Relaxed structures from a DFT study of Al on C's site next to As on C's site in C (Fd-3m)

They can include metastable forms and reference structures, such as a clean host or a free molecule. Learned potentials proposed many of the starting structures, and made any amorphous part.

A periodic cell (AlAsC254), relaxed in DD-r2SCAN (17.3% exact exchange):
256
Lattice="-7.0916 7.0916 7.0916 7.0916 -7.0916 7.0916 7.0916 7.0916 -7.0916" pbc="T T T"
C 6.201 6.201 -6.199
C 7.087 5.321 -5.316
C 5.317 7.092 -5.315
C 6.201 4.432 -4.432
C 4.433 6.206 -4.431
C 7.084 3.547 -3.545
C 5.317 5.318 -3.547
C 3.551 7.098 -3.546
C 2.666 2.663 -2.658
C 4.433 4.429 -2.664
C 7.963 4.438 -2.655
C 2.671 6.215 -2.663
C 6.202 6.206 -2.663
C 4.434 7.98 -2.663
C 9.7 2.671 -2.615
C 3.548 1.773 -1.773
C 7.083 1.773 -1.77
C 5.317 3.539 -1.779
C 1.791 3.556 -1.767
C 3.55 5.315 -1.782
C 7.084 5.318 -1.776
C 5.318 7.089 -1.78
C 3.544 8.864 -1.779
C 10.583 1.757 -1.722
C 8.832 3.548 -1.745
C 2.664 0.889 -0.883
C 6.201 0.889 -0.888
C 4.432 2.658 -0.887
C 7.958 2.659 -0.87
C 2.667 4.434 -0.885
C 6.2 4.42 -0.896
C 0.887 6.212 -0.885
C 4.432 6.189 -0.906
C 2.653 7.974 -0.901
C 9.71 0.889 -0.846
C 0.931 2.667 -0.841
C 0 -0.001 0.005
C 3.547 0.004 -0.002
C 7.088 0.006 0
C 10.627 -0.006 0.019
C 1.795 1.777 0.023
C 5.316 1.773 0
C 8.84 1.771 0.024
C 3.549 3.543 0.002
C 7.081 3.54 0.004
C 0.005 3.556 0.019
C 1.771 5.316 -0.001
C 5.319 5.295 -0.023
C 3.542 7.064 -0.032
C 1.741 8.864 -0.031
C 6.202 6.165 0.847
C 4.42 7.934 0.837
C 2.614 9.736 0.842
C 2.657 -0.881 0.885
C 6.208 -0.872 0.881
C 9.748 -0.888 0.895
C 0.889 0.889 0.892
C 4.432 0.889 0.887
C 7.967 0.89 0.899
C 11.519 0.885 0.895
C -0.886 2.663 0.895
C 2.67 2.658 0.899
C 6.199 2.658 0.89
C 9.746 2.658 0.894
C 0.886 4.434 0.895
C 4.432 4.425 0.883
C 7.978 4.423 0.885
C -0.892 6.215 0.899
C 2.653 6.194 0.881
C 0.871 7.974 0.881
C 0.88 11.525 0.885
C 3.415 8.749 1.644
C 5.333 7.04 1.72
C 3.544 -1.76 1.773
C 10.639 -1.775 1.777
C 7.118 -1.741 1.771
C 1.77 0.004 1.775
C 5.319 0.006 1.772
C 8.867 0.009 1.778
C -0.001 1.773 1.776
C 3.55 1.774 1.779
C 7.085 1.773 1.779
C 10.637 1.774 1.777
C -1.775 3.546 1.777
C 1.774 3.543 1.777
C 5.316 3.541 1.773
C 8.866 3.541 1.775
C -0.01 5.315 1.778
C 3.542 5.31 1.77
C 7.097 5.3 1.763
C -1.774 7.098 1.779
C 1.74 7.064 1.771
C -0.008 8.864 1.772
C -1.775 10.632 1.779
C 1.759 10.638 1.773
C 6.248 -2.61 2.648
C 2.609 7.934 2.648
C 9.757 -2.656 2.661
C 2.614 -2.615 2.674
C 0.87 -0.871 2.662
C 4.431 -0.876 2.659
C 7.993 -0.867 2.66
C -0.891 0.889 2.661
C 2.659 0.889 2.66
C 6.202 0.89 2.662
C 9.754 0.891 2.661
C -2.659 2.657 2.661
C 0.885 2.658 2.66
C 4.433 2.658 2.661
C 7.976 2.658 2.661
C -0.892 4.429 2.661
C 2.654 4.425 2.661
C 6.205 4.424 2.656
C -2.659 6.206 2.661
C 0.866 6.189 2.66
C 4.428 6.192 2.656
C -0.891 7.98 2.662
C -2.659 9.749 2.661
C 0.875 9.751 2.659
C 5.319 -1.756 3.547
C 8.887 -1.75 3.547
C 1.741 -1.742 3.547
C -0.009 0.008 3.544
C 3.544 0.006 3.547
C 7.093 0.007 3.546
C -1.774 1.773 3.545
C 1.772 1.773 3.544
C 5.317 1.774 3.546
C 8.864 1.774 3.546
C -3.541 3.54 3.545
C -0.007 3.539 3.545
C 3.545 3.541 3.544
C 7.09 3.542 3.545
C -1.775 5.318 3.546
C 1.749 5.295 3.547
C 5.314 5.306 3.542
C -3.544 7.092 3.545
C -0.008 7.089 3.546
C -1.775 8.865 3.546
C 1.754 8.863 3.547
C -3.543 10.637 3.544
C 7.142 -3.493 3.562
C 3.492 7.04 3.562
C 3.415 -3.417 3.662
C 8.017 -2.62 4.43
C 2.653 -0.872 4.436
C 6.208 -0.876 4.436
C 0.884 0.889 4.429
C 4.434 0.89 4.431
C 7.976 0.89 4.43
C -0.889 2.657 4.428
C 2.662 2.658 4.427
C 6.201 2.658 4.429
C 9.75 2.659 4.43
C -2.66 4.432 4.43
C 0.875 4.42 4.428
C 4.428 4.424 4.434
C 7.981 4.426 4.43
C -4.428 6.201 4.43
C -0.891 6.206 4.43
C 2.619 6.165 4.43
C 6.2 6.18 4.429
C -2.659 7.981 4.429
C 0.875 7.974 4.436
C -0.891 9.749 4.431
C 4.42 -2.61 4.476
C 6.361 -4.237 4.59
C 4.236 7.821 4.59
C 7.097 -1.757 5.326
C 3.542 -1.741 5.346
C 1.772 0.006 5.316
C 5.318 0.007 5.321
C 8.864 0.003 5.313
C 0.001 1.773 5.311
C 3.551 1.773 5.313
C 7.083 1.775 5.311
C -1.773 3.547 5.312
C 1.776 3.54 5.31
C 5.317 3.542 5.319
C 8.861 3.544 5.315
C -3.545 5.321 5.315
C -0.004 5.318 5.313
C 3.535 5.3 5.325
C 7.092 5.313 5.32
C -5.314 7.09 5.32
C -1.776 7.099 5.311
C 1.756 7.085 5.326
C 7.151 -5.27 5.379
C 5.333 -3.493 5.37
C 5.269 7.031 5.379
C 6.2 -6.202 6.23
C 4.428 -4.429 6.218
C 2.653 -2.654 6.217
C 6.202 -2.62 6.245
C 0.887 -0.888 6.198
C 4.432 -0.867 6.222
C -0.884 0.883 6.195
C 2.671 0.89 6.195
C 6.202 0.89 6.204
C -2.66 2.659 6.195
C 0.902 2.659 6.186
C 4.433 2.658 6.205
C 7.962 2.657 6.19
C -4.435 4.434 6.2
C -0.884 4.438 6.191
C 2.657 4.423 6.206
C 6.201 4.426 6.209
C -2.658 6.22 6.19
C 0.878 6.203 6.207
C 4.424 6.16 6.25
C 5.314 -5.315 7.104
C 3.542 -3.543 7.101
C 1.771 -1.772 7.095
C 5.319 -1.75 7.116
C 0.006 -0.007 7.076
C 3.55 0.009 7.095
C 7.084 0.003 7.092
C -1.773 1.772 7.074
C 1.796 1.771 7.069
C 5.317 1.774 7.092
C -3.547 3.546 7.078
C 0.026 3.548 7.06
C 3.547 3.541 7.094
C 7.087 3.544 7.089
C -5.32 5.319 7.091
C -1.773 5.349 7.061
C 1.775 5.319 7.091
C 5.313 5.296 7.115
C 0.925 0.889 7.939
C -0.843 2.671 7.929
C -2.646 4.477 7.934
C 4.432 -2.656 7.986
C 2.667 -0.888 7.977
C 4.433 0.891 7.982
C 2.666 2.658 7.974
C 6.201 2.659 7.979
C 0.897 4.437 7.973
C 4.433 4.42 7.99
C -1.658 3.675 8.735
C 0.05 1.757 8.811
C 3.549 -1.775 8.867
C 1.791 -0.006 8.855
C 3.549 1.774 8.865
C 1.781 3.549 8.862
C -0.73 0.729 9.556
C 0.931 -0.932 9.743
C 2.666 0.885 9.748
C 0.899 2.663 9.747
C 2.67 -2.672 9.752
As -2.63 2.629 9.781
C 1.795 -1.796 10.633
C 0.059 -0.061 10.589
C 1.784 1.777 10.634
Al -1.432 1.431 10.979
C 0.91 0.89 11.52
C 0.884 -0.885 13.296

A periodic cell (AlAsC254, charge +2), relaxed in r2SCAN:
256
Lattice="-7.1201 7.1201 7.1201 7.1201 -7.1201 7.1201 7.1201 7.1201 -7.1201" pbc="T T T"
C 6.228 6.225 -6.224
C 7.123 5.336 -5.336
C 5.34 7.119 -5.336
C 6.228 4.448 -4.449
C 4.451 6.231 -4.449
C 7.114 3.559 -3.559
C 5.34 5.339 -3.563
C 3.565 7.126 -3.561
C 2.679 2.676 -2.669
C 4.451 4.446 -2.676
C 7.996 4.453 -2.665
C 2.681 6.241 -2.674
C 6.229 6.229 -2.675
C 4.452 8.011 -2.674
C 2.671 9.79 -2.671
C 9.727 2.684 -2.613
C 3.563 1.779 -1.779
C 7.108 1.779 -1.776
C 1.798 3.577 -1.78
C 5.338 3.554 -1.786
C 3.565 5.336 -1.792
C 7.114 5.339 -1.785
C 5.34 7.116 -1.791
C 3.559 8.899 -1.785
C 1.783 10.676 -1.776
C 10.601 1.777 -1.726
C 8.86 3.567 -1.748
C 2.675 0.891 -0.885
C 6.224 0.89 -0.889
C 0.92 2.7 -0.859
C 4.45 2.668 -0.891
C 7.986 2.669 -0.872
C 6.225 4.438 -0.901
C 2.678 4.453 -0.89
C 0.892 6.24 -0.887
C 4.45 6.212 -0.913
C 2.666 8.005 -0.903
C 9.744 0.888 -0.85
C 0.006 -0.007 0.011
C 3.563 -0.004 0.004
C 7.114 0.005 0.001
C 10.662 -0.001 0.019
C 1.793 1.781 0.014
C 5.336 1.779 0.001
C 8.874 1.78 0.024
C -0.001 3.577 0.019
C 3.561 3.557 0
C 7.107 3.554 0.004
C 1.777 5.337 -0.002
C 5.339 5.316 -0.025
C 3.552 7.089 -0.038
C 1.772 8.891 -0.007
C 0.003 10.676 0.004
C 6.231 6.19 0.845
C 4.435 7.953 0.828
C 2.674 -0.895 0.895
C 6.234 -0.877 0.887
C 9.786 -0.89 0.899
C 0.894 0.891 0.896
C 4.449 0.89 0.892
C 7.998 0.894 0.902
C 11.563 0.889 0.9
C -0.89 2.676 0.9
C 2.675 2.67 0.897
C 6.223 2.667 0.894
C 9.784 2.67 0.898
C 4.449 4.442 0.885
C 8.009 4.441 0.887
C 0.889 4.453 0.899
C -0.895 6.241 0.902
C 2.66 6.216 0.882
C 0.876 8.005 0.887
C -0.892 9.789 0.892
C 2.665 9.774 0.886
C 0.894 11.565 0.895
C 5.341 7.067 1.702
C 3.486 8.752 1.707
C 3.571 -1.787 1.792
C 10.682 -1.78 1.782
C 7.15 -1.742 1.773
C 1.783 -0.004 1.784
C 5.34 0.005 1.781
C 8.903 0.012 1.786
C -0.001 1.779 1.784
C 3.562 1.779 1.783
C 7.113 1.781 1.786
C 10.677 1.783 1.786
C -1.785 3.562 1.786
C 1.778 3.557 1.782
C 5.335 3.554 1.778
C 8.899 3.558 1.783
C -0.013 5.336 1.786
C 3.552 5.329 1.773
C 7.119 5.321 1.763
C -1.782 7.126 1.786
C 1.74 7.089 1.773
C -0.006 8.899 1.781
C -1.78 10.677 1.783
C 1.786 10.668 1.792
C 2.665 -2.666 2.686
C 9.797 -2.665 2.67
C 6.286 -2.608 2.656
C 0.888 -0.889 2.672
C 4.452 -0.882 2.673
C 8.027 -0.868 2.671
C -0.891 0.889 2.671
C 2.671 0.89 2.671
C 6.228 0.894 2.673
C 9.793 0.896 2.673
C -2.671 2.669 2.672
C 0.888 2.668 2.671
C 4.45 2.668 2.671
C 8.008 2.669 2.672
C -0.897 4.446 2.673
C 2.664 4.442 2.67
C 6.23 4.44 2.664
C -2.67 6.231 2.672
C 0.866 6.212 2.671
C 4.442 6.217 2.663
C -0.896 8.011 2.673
C 2.606 7.953 2.656
C -2.669 9.789 2.671
C 0.881 9.787 2.673
C 5.328 5.322 3.549
C 7.172 -3.482 3.563
C 1.772 -1.773 3.569
C 5.342 -1.756 3.563
C 8.922 -1.755 3.56
C -0.001 0 3.559
C 3.559 0.005 3.562
C 7.123 0.01 3.561
C -1.78 1.779 3.559
C 1.78 1.779 3.557
C 5.34 1.781 3.561
C 8.9 1.783 3.561
C -3.558 3.557 3.561
C -0.007 3.554 3.559
C 3.557 3.554 3.557
C 7.12 3.556 3.561
C -1.784 5.339 3.561
C 1.754 5.316 3.56
C -3.557 7.119 3.561
C -0.012 7.116 3.561
C 3.481 7.067 3.563
C -1.782 8.899 3.561
C 1.755 8.897 3.563
C -3.555 10.682 3.557
C 3.486 -3.487 3.708
C 0.89 0.89 4.445
C 4.452 0.894 4.449
C 8.01 0.895 4.45
C -0.892 2.667 4.446
C 2.672 2.667 4.444
C -2.671 4.448 4.45
C 0.878 4.438 4.446
C 8.014 4.444 4.449
C -4.445 6.225 4.449
C -0.896 6.229 4.45
C 6.221 6.186 4.442
C -0.896 9.787 4.449
C 6.287 -4.207 4.508
C 4.435 -2.608 4.507
C 8.049 -2.625 4.452
C 2.666 -0.877 4.455
C 6.234 -0.875 4.455
C 6.229 2.669 4.451
C 4.443 4.44 4.451
C 2.624 6.19 4.452
C -2.67 8.009 4.451
C 0.873 8.005 4.455
C 4.205 7.952 4.508
C 7.127 -1.757 5.349
C 1.78 0.005 5.335
C 5.34 0.01 5.344
C 8.9 0.005 5.335
C 0.003 1.779 5.33
C 3.565 1.781 5.334
C 7.119 1.781 5.34
C -1.78 3.559 5.335
C 1.783 3.554 5.328
C 5.34 3.556 5.341
C -3.557 5.336 5.344
C -0.006 5.339 5.335
C 3.542 5.321 5.341
C 7.126 5.329 5.347
C -5.33 7.113 5.347
C -1.783 7.12 5.34
C 1.756 7.112 5.349
C 7.179 -5.289 5.4
C 5.341 -3.482 5.394
C 3.552 -1.742 5.372
C 5.288 7.06 5.4
C 4.442 -4.443 6.243
C 2.66 -2.662 6.244
C 0.892 -0.893 6.22
C 4.45 -0.868 6.248
C -0.886 0.885 6.215
C 2.681 0.894 6.219
C 6.229 0.895 6.231
C -2.668 2.667 6.222
C 0.907 2.669 6.208
C 4.451 2.669 6.23
C 8.008 2.668 6.229
C -4.446 4.445 6.235
C 2.666 4.441 6.23
C 6.228 4.444 6.235
C -0.886 4.453 6.217
C -6.23 6.228 6.232
C -2.669 6.231 6.229
C 0.878 6.227 6.233
C 6.221 -6.222 6.274
C 6.231 -2.625 6.27
C 4.419 6.199 6.261
C 5.328 -5.329 7.138
C 3.552 -3.553 7.131
C 1.777 -1.778 7.123
C 5.339 -1.755 7.144
C 0.007 -0.009 7.097
C 3.565 0.012 7.124
C 7.114 0.005 7.121
C -1.778 1.777 7.096
C 1.802 1.78 7.095
C 5.34 1.783 7.121
C -3.549 3.548 7.127
C 0.03 3.567 7.082
C 3.562 3.558 7.12
C -5.335 5.334 7.126
C -1.772 5.347 7.113
C 1.782 5.342 7.118
C 5.338 5.326 7.134
C -0.834 2.684 7.948
C 4.449 -2.665 8.018
C 2.678 -0.89 8.007
C 0.929 0.888 7.965
C 4.451 0.896 8.014
C 2.677 2.67 8.005
C 4.449 4.443 8.017
C -2.655 4.454 8.006
C 0.903 4.458 8.002
C 0.052 1.778 8.822
C -1.633 3.633 8.827
C 3.561 -1.78 8.903
C 1.798 -0.001 8.883
C 3.565 1.783 8.898
C 1.79 3.567 8.893
C -0.833 0.832 9.547
C 2.675 -2.677 9.79
C 0.92 -0.921 9.76
C 2.679 0.889 9.784
C 0.902 2.677 9.783
As -2.498 2.496 9.964
C 0.059 -0.06 10.629
C 1.793 -1.794 10.679
C 1.797 1.791 10.669
Al -1.206 1.205 11.255
C 0.933 0.898 11.562

A periodic cell (AlAsC254, charge +1, net moment 1 μB), relaxed in r2SCAN:
256
Lattice="-7.1201 7.1201 7.1201 7.1201 -7.1201 7.1201 7.1201 7.1201 -7.1201" pbc="T T T"
C 6.227 6.226 -6.225
C 7.119 5.339 -5.337
C 5.339 7.12 -5.336
C 6.228 4.449 -4.45
C 4.451 6.231 -4.449
C 7.114 3.56 -3.559
C 5.34 5.339 -3.562
C 3.566 7.126 -3.56
C 2.679 2.675 -2.669
C 4.451 4.446 -2.676
C 7.996 4.453 -2.665
C 2.682 6.241 -2.674
C 6.228 6.23 -2.674
C 4.452 8.011 -2.674
C 2.67 9.79 -2.671
C 9.733 2.681 -2.618
C 3.562 1.78 -1.78
C 7.11 1.779 -1.777
C 1.799 3.574 -1.776
C 5.338 3.553 -1.786
C 8.864 3.564 -1.75
C 3.565 5.336 -1.79
C 7.114 5.339 -1.784
C 5.34 7.117 -1.789
C 3.559 8.899 -1.785
C 1.78 10.677 -1.78
C 10.612 1.77 -1.726
C 2.674 0.892 -0.886
C 6.225 0.891 -0.89
C 0.927 2.69 -0.852
C 4.45 2.668 -0.891
C 7.988 2.669 -0.873
C 6.225 4.437 -0.901
C 2.678 4.453 -0.889
C 0.892 6.239 -0.887
C 4.45 6.213 -0.911
C 2.665 8.005 -0.903
C 9.745 0.89 -0.848
C 0.002 -0.003 0.006
C 3.562 0 0.001
C 7.115 0.005 0.001
C 10.665 -0.004 0.02
C 1.797 1.783 0.018
C 5.337 1.779 0.001
C 8.874 1.779 0.025
C 0.002 3.574 0.02
C 3.562 3.557 0.001
C 7.109 3.554 0.004
C 1.778 5.337 -0.001
C 5.34 5.315 -0.025
C 3.555 7.09 -0.035
C 1.761 8.896 -0.018
C -0.001 10.677 0.001
C 6.229 6.188 0.846
C 4.437 7.958 0.834
C 2.671 -0.891 0.892
C 6.233 -0.877 0.887
C 9.786 -0.891 0.9
C 0.893 0.892 0.895
C 4.449 0.891 0.891
C 7.998 0.894 0.903
C 11.564 0.889 0.9
C -0.89 2.675 0.9
C 2.678 2.669 0.899
C 6.223 2.668 0.894
C 9.784 2.669 0.899
C 4.449 4.442 0.885
C 8.01 4.441 0.888
C 0.89 4.453 0.9
C -0.895 6.241 0.903
C 2.662 6.217 0.883
C 0.876 8.005 0.887
C -0.892 9.79 0.891
C 2.646 9.774 0.868
C 0.89 11.568 0.892
C 5.349 7.066 1.713
C 3.46 8.768 1.681
C 3.566 -1.778 1.787
C 10.682 -1.781 1.784
C 7.149 -1.745 1.776
C 1.78 0 1.783
C 5.34 0.005 1.78
C 8.903 0.01 1.786
C -0.001 1.78 1.784
C 3.563 1.78 1.784
C 7.113 1.78 1.787
C 10.678 1.782 1.786
C -1.784 3.561 1.786
C 1.78 3.557 1.784
C 5.336 3.554 1.779
C 8.9 3.556 1.783
C -0.011 5.336 1.786
C 3.554 5.329 1.775
C 7.122 5.32 1.766
C -1.782 7.126 1.787
C 1.744 7.09 1.776
C -0.007 8.899 1.78
C -1.781 10.676 1.784
C 1.777 10.673 1.787
C 9.797 -2.665 2.671
C 2.646 -2.648 2.686
C 6.281 -2.614 2.659
C 0.881 -0.883 2.672
C 4.451 -0.881 2.672
C 8.026 -0.869 2.671
C -0.892 0.891 2.671
C 2.67 0.891 2.67
C 6.228 0.894 2.673
C 9.793 0.896 2.672
C -2.67 2.669 2.672
C 0.888 2.668 2.671
C 4.45 2.668 2.671
C 8.008 2.669 2.672
C -0.897 4.446 2.672
C 2.664 4.442 2.671
C 6.23 4.44 2.665
C -2.67 6.231 2.672
C 0.868 6.213 2.671
C 4.443 6.216 2.664
C -0.895 8.011 2.673
C 2.613 7.958 2.659
C -2.669 9.789 2.671
C 0.88 9.788 2.672
C 7.173 -3.493 3.57
C 1.761 -1.762 3.565
C 5.342 -1.76 3.563
C 8.924 -1.755 3.561
C -0.004 0.003 3.558
C 3.559 0.005 3.561
C 7.122 0.009 3.561
C -1.781 1.78 3.559
C 1.78 1.779 3.558
C 5.339 1.781 3.56
C 8.9 1.782 3.561
C -3.557 3.556 3.56
C -0.008 3.553 3.56
C 3.558 3.554 3.558
C 7.119 3.556 3.56
C -1.783 5.339 3.561
C 1.754 5.315 3.561
C 5.33 5.325 3.552
C -3.558 7.12 3.56
C -0.01 7.117 3.561
C 3.492 7.066 3.57
C -1.782 8.9 3.56
C 1.758 8.897 3.563
C -3.555 10.681 3.558
C 3.46 -3.461 3.693
C 8.051 -2.626 4.45
C 0.889 0.891 4.446
C 4.452 0.894 4.449
C 8.009 0.894 4.449
C -0.893 2.667 4.446
C 2.673 2.668 4.445
C 6.228 2.669 4.449
C -2.671 4.449 4.449
C 0.878 4.437 4.446
C 8.013 4.445 4.448
C -4.446 6.226 4.448
C -0.896 6.23 4.449
C 2.625 6.188 4.45
C 6.221 6.197 4.442
C -2.67 8.011 4.449
C -0.895 9.787 4.449
C 4.437 -2.614 4.502
C 2.665 -0.877 4.455
C 6.234 -0.877 4.455
C 4.444 4.44 4.451
C 0.875 8.005 4.455
C 6.345 -4.225 4.566
C 4.223 7.894 4.566
C 7.127 -1.76 5.348
C 1.78 0.005 5.336
C 5.34 0.009 5.344
C 8.9 0.004 5.335
C 0.002 1.779 5.331
C 3.566 1.78 5.334
C 7.116 1.782 5.337
C -1.78 3.56 5.335
C 1.783 3.554 5.33
C 5.339 3.556 5.34
C -3.558 5.339 5.34
C -0.005 5.339 5.335
C 3.545 5.32 5.344
C 7.122 5.334 5.343
C -5.335 7.117 5.343
C -1.783 7.123 5.337
C 1.758 7.112 5.348
C 7.177 -5.283 5.398
C 5.349 -3.493 5.394
C 3.555 -1.745 5.37
C 5.282 7.062 5.398
C 4.443 -4.444 6.244
C 2.662 -2.663 6.243
C 0.892 -0.893 6.221
C 4.45 -0.869 6.248
C -0.886 0.885 6.217
C 2.682 0.894 6.219
C 6.228 0.894 6.23
C -2.669 2.668 6.221
C 0.906 2.669 6.209
C 4.451 2.669 6.23
C 8.001 2.668 6.223
C -4.449 4.448 6.231
C 2.666 4.441 6.231
C 6.227 4.445 6.234
C -0.887 4.453 6.217
C -2.669 6.237 6.223
C 0.88 6.227 6.233
C 6.221 -6.222 6.263
C 6.229 -2.626 6.272
C 4.429 6.192 6.269
C 5.33 -5.332 7.136
C 3.554 -3.555 7.131
C 1.778 -1.779 7.123
C 5.34 -1.755 7.145
C 0.007 -0.008 7.1
C 3.565 0.01 7.124
C 7.114 0.004 7.121
C -1.778 1.777 7.1
C 1.804 1.779 7.095
C 5.34 1.782 7.121
C -3.555 3.553 7.118
C 0.029 3.564 7.085
C 3.562 3.556 7.121
C -5.339 5.337 7.123
C 1.782 5.341 7.119
C 5.336 5.322 7.138
C -1.777 5.358 7.103
C 4.449 -2.665 8.019
C 2.678 -0.891 8.008
C 0.931 0.89 7.966
C 4.451 0.896 8.014
C -0.839 2.682 7.955
C 2.677 2.669 8.005
C 4.45 4.441 8.019
C -2.655 4.473 7.988
C 0.902 4.457 8.003
C 0.053 1.77 8.833
C -1.649 3.659 8.801
C 3.562 -1.781 8.903
C 1.799 -0.004 8.886
C 3.565 1.782 8.899
C 1.789 3.565 8.895
C -0.775 0.774 9.565
C 2.678 -2.679 9.791
C 0.927 -0.928 9.77
C 2.679 0.889 9.785
C 0.903 2.676 9.784
As -2.566 2.565 9.895
C 0.057 -0.058 10.623
C 1.797 -1.798 10.677
C 1.794 1.788 10.672
Al -1.302 1.301 11.159
C 0.922 0.898 11.562
C 0.888 -0.889 13.349
